Relaxed surfaces of CaIrSi (P213)

Miller indices refer to the conventional cell with roughly a = 6.3 Å. A slab's termination, or an adsorbate's site, needn't be the most stable one. Unless it was free, the lattice is the bulk crystal's, which may come from another functional.

A (110) slab (24 Ca, 24 Ir and 24 Si atoms), relaxed in r2SCAN with the first 28 atoms held:
72
Lattice="8.9395 0 0 0 12.6423 0 0 0 28.1401" pbc="T T F"
Ca 6.705 2.268 11.691
Ca 6.705 8.589 11.691
Ca 4.47 5.429 11.98
Ca 4.47 11.75 11.98
Si 3.651 2.16 12.953
Ca 0.973 4.053 12.953
Ir 7.417 5.817 12.953
Si 3.651 8.481 12.953
Ca 0.973 10.374 12.953
Ir 7.417 12.139 12.953
Ir 2.235 0.504 13.665
Ir 2.235 6.825 13.665
Si 0 1.001 13.772
Si 0 7.322 13.772
Si 6.705 4.162 14.368
Si 6.705 10.483 14.368
Ir 4.47 3.664 14.475
Ir 4.47 9.985 14.475
Ca 5.732 0.892 15.187
Ir 8.227 2.657 15.187
Si 3.054 5.32 15.187
Ca 5.732 7.214 15.187
Ir 8.227 8.978 15.187
Si 3.054 11.641 15.187
Ca 2.235 2.268 16.16
Ca 2.235 8.589 16.16
Ca 0 5.429 16.449
Ca 0 11.75 16.449
Ca 8.4 5.669 7.756
Ca 8.4 11.99 7.756
Ca 5.006 3.978 8.628
Ca 5.006 10.299 8.628
Ir 2.216 5.382 8.691
Ir 2.216 11.703 8.691
Si 7.649 2.245 8.801
Si 7.649 8.566 8.801
Si 3.85 0.568 8.974
Si 3.85 6.889 8.974
Ir 6.154 0.604 9.349
Ir 6.154 6.925 9.349
Ir 8.884 3.827 9.798
Ir 8.884 10.148 9.798
Si 2.231 3.561 9.99
Si 2.231 9.882 9.99
Ir 3.886 2.206 10.643
Ir 3.886 8.528 10.643
Ca 1.104 0.767 10.727
Si 7.348 5.395 10.659
Ca 1.104 7.088 10.727
Si 7.348 11.716 10.659
Ca 5.6 3.927 17.413
Ca 5.6 10.248 17.413
Si 8.296 2.234 17.481
Ir 2.819 5.367 17.497
Si 8.296 8.556 17.481
Ir 2.819 11.688 17.497
Si 4.474 0.401 18.15
Si 4.474 6.722 18.15
Ir 6.76 0.666 18.342
Ir 6.76 6.987 18.342
Ir 0.55 3.765 18.791
Ir 0.55 10.086 18.791
Si 2.854 3.729 19.166
Si 2.854 10.05 19.166
Si 7.995 5.406 19.339
Si 7.995 11.727 19.339
Ir 4.488 2.222 19.449
Ir 4.488 8.543 19.449
Ca 1.699 0.817 19.512
Ca 1.699 7.139 19.512
Ca 7.244 2.508 20.384
Ca 7.244 8.829 20.384

A (111) slab (12 Ca, 12 Ir and 12 Si atoms), relaxed in r2SCAN with the first 12 atoms held:
36
Lattice="8.9395 0 0 4.4697 7.7418 0 0 0 25.3753" pbc="T T F"
Ca 8.939 5.161 11.16
Si 4.47 2.581 11.53
Ir 5.182 0.411 11.729
Ir 2.235 3.048 11.729
Ir 5.992 4.282 11.729
Ca 2.235 0.167 12.748
Ca 7.677 1.852 12.748
Ca 3.497 5.723 12.748
Si 10.355 3.398 13.841
Si 6.705 4.817 13.841
Si 9.759 7.269 13.841
Ir 8.939 5.161 14.216
Ca 0 0 7.673
Si 8.939 5.161 7.839
Ir 9.619 2.99 8.092
Ir 6.719 5.658 8.092
Ir 10.48 6.835 8.092
Ca 3.506 0.35 9.133
Ca 6.883 2.862 9.133
Ca 3.019 4.53 9.133
Si 9.859 2.093 10.131
Si 5.823 5.899 10.131
Si 11.137 7.492 10.131
Ir 0 0 10.488
Ca 4.47 2.581 14.755
Si 0 0 15.395
Ir 6.648 0.37 15.481
Ir 1.466 1.799 15.481
Ir 5.295 5.572 15.481
Ca 7.913 3.022 16.304
Ca 11.305 5.342 16.304
Ca 7.6 7.12 16.304
Si 5.737 0.978 17.414
Si 2.448 2.284 17.414
Si 5.224 4.48 17.414
Ir 4.47 2.581 18.259

A (211) slab (16 Ca, 16 Ir and 16 Si atoms), relaxed in r2SCAN with the first 20 atoms held:
48
Lattice="8.9395 0 0 0 10.9486 0 0 0 25.4928" pbc="T T F"
Si 6.705 1.916 10.97
Ca 6.705 5.195 10.97
Ir 6.705 8.251 10.97
Ca 4.47 10.433 11.137
Ir 0 2.116 11.437
Ir 1.523 9.415 11.381
Ca 3.208 6.784 11.531
Si 0.819 4.227 11.787
Ir 5.182 2.116 12.671
Ca 7.967 10.433 12.822
Si 5.885 7.877 13.077
Si 4.47 4.227 13.206
Ca 2.235 1.546 13.55
Ir 2.235 4.602 13.55
Si 2.235 9.215 13.55
Ca 0 6.784 13.717
Ir 5.992 5.765 13.962
Ir 4.47 9.415 14.018
Ca 7.677 3.134 14.112
Si 5.289 0.578 14.368
Ir 4.852 9.309 7.531
Si 4.413 0.5 8.059
Si 5.55 4.192 8.126
Ir 2.159 0.933 8.333
Ir 4.351 6.016 8.49
Ca 2.281 8.902 8.511
Si 2.172 5.654 8.554
Ca 8.782 3.051 8.671
Ir 5.867 2.1 8.863
Ca 7.352 10.358 8.898
Si 5.416 7.909 9.177
Ca 3.355 3.08 10.109
Ir 0.547 5.708 10.058
Si 1.275 0.501 10.334
Si 0.006 7.871 10.635
Ca 3.438 6.784 15.176
Ir 0.898 9.634 15.416
Si 1.45 4.173 15.691
Si 6.919 5.482 16.011
Ca 6.874 8.872 15.995
Si 8.603 0.523 16.078
Ca 4.479 3.172 16.061
Ir 1.457 1.935 16.221
Ir 6.386 0.912 16.301
Ca 3.344 10.591 16.635
Ir 0.09 5.734 16.711
Si 0.865 7.838 16.725
Ca 8.253 3.032 17.709

A (221) slab (20 Ca, 20 Ir and 20 Si atoms), relaxed in r2SCAN with the first 20 atoms held:
60
Lattice="8.9395 0 0 4.4697 13.4092 0 0 0 25.3895" pbc="T T F"
Si 4.47 9.958 10.776
Ir 11.174 10.462 10.841
Ca 12.436 13.313 11.093
Ir 5.182 7.924 11.558
Si 5.289 1.689 11.724
Ca 4.47 4.89 11.824
Ca 7.677 9.588 12.147
Si 6.705 12.739 12.391
Ir 1.523 4.2 12.612
Ca 11.174 7.967 12.605
Ir 8.939 13.172 12.658
Si 10.355 11.373 12.778
Si 8.939 2.508 12.883
Ir 6.705 3.012 12.948
Ca 7.967 5.863 13.2
Ir 0.712 0.475 13.665
Si 5.289 7.648 13.831
Ca 4.47 10.85 13.931
Ca 3.208 2.138 14.254
Si 2.235 5.289 14.499
Ca 9.354 5.577 7.561
Si 1.34 2.688 7.951
Ir 8.791 1.053 8.284
Ca 12.187 11.47 8.284
Si 4.943 4.403 8.417
Ir 6.574 5.958 8.447
Si 6.543 1.148 8.489
Si 5.866 12.884 8.675
Ca 6.863 9.145 8.77
Ir 2.715 4.132 9.015
Ca 3.591 7.171 9.196
Ir 4.903 2.306 9.498
Si 9.882 9.042 9.664
Ca 8.947 12.457 9.937
Ir 8.943 7.021 9.958
Ca 7.659 3.582 10.051
Ir 6.109 11.54 10.428
Si 6.742 6.706 10.531
Si 10.407 5.329 10.59
Ca 2.153 1.821 10.728
Ca 6.68 0.61 14.4
Si 5.848 4.026 14.807
Ir 10.26 10.267 14.796
Ir 4.414 5.829 15.003
Ir 6.748 8.9 15.097
Si 9.008 8.324 15.185
Ca 7.855 12 15.417
Ca 8.928 3.214 15.882
Ir 9.77 6.291 15.92
Si 0.395 0.149 15.977
Ca 3.038 8.303 16.264
Si 11.184 11.561 16.402
Ir 2.5 1.104 16.72
Ca 6.845 6.434 16.674
Si 5.733 10.063 16.702
Ir 6.12 2.964 16.771
Ir 6.981 0.355 17.098
Si 4.749 1.135 17.075
Ca 3.447 3.944 17.243
Ir 4.352 11.71 17.245
